Relaxed crystal structures

Y3InC (Pm-3m), relaxed in r2SCAN:
{"group": "Pm-3m", "cell": {"a": 4.919}, "sites": [["Y", "3c", 0, 0.5, 0.5], ["In", "1a", 0, 0, 0], ["C", "1b", 0.5, 0.5, 0.5]]}

Sc3InC (Pm-3m), relaxed in r2SCAN:
{"group": "Pm-3m", "cell": {"a": 4.543}, "sites": [["Sc", "3c", 0, 0.5, 0.5], ["In", "1a", 0, 0, 0], ["C", "1b", 0.5, 0.5, 0.5]]}

Sc3InC (Pm-3m), relaxed in PBEsol:
{"group": "Pm-3m", "cell": {"a": 4.502}, "sites": [["Sc", "3c", 0, 0.5, 0.5], ["In", "1a", 0, 0, 0], ["C", "1b", 0.5, 0.5, 0.5]]}

Ti3InC (Pm-3m), relaxed in PBEsol:
{"group": "Pm-3m", "cell": {"a": 4.199}, "sites": [["Ti", "3c", 0, 0.5, 0.5], ["In", "1a", 0, 0, 0], ["C", "1b", 0.5, 0.5, 0.5]]}

Sc3SnB (Pm-3m), relaxed in r2SCAN:
{"group": "Pm-3m", "cell": {"a": 4.647}, "sites": [["Sc", "3c", 0, 0.5, 0.5], ["Sn", "1a", 0, 0, 0], ["B", "1b", 0.5, 0.5, 0.5]]}

Sc3SnC (Pm-3m), relaxed in r2SCAN:
{"group": "Pm-3m", "cell": {"a": 4.523}, "sites": [["Sc", "3c", 0, 0.5, 0.5], ["Sn", "1a", 0, 0, 0], ["C", "1b", 0.5, 0.5, 0.5]]}

Zr3InC (Pm-3m), relaxed in r2SCAN:
{"group": "Pm-3m", "cell": {"a": 4.568}, "sites": [["Zr", "3c", 0, 0.5, 0.5], ["In", "1a", 0, 0, 0], ["C", "1b", 0.5, 0.5, 0.5]]}

Hf3InC (Pm-3m), relaxed in r2SCAN:
{"group": "Pm-3m", "cell": {"a": 4.499}, "sites": [["Hf", "3c", 0, 0.5, 0.5], ["In", "1a", 0, 0, 0], ["C", "1b", 0.5, 0.5, 0.5]]}
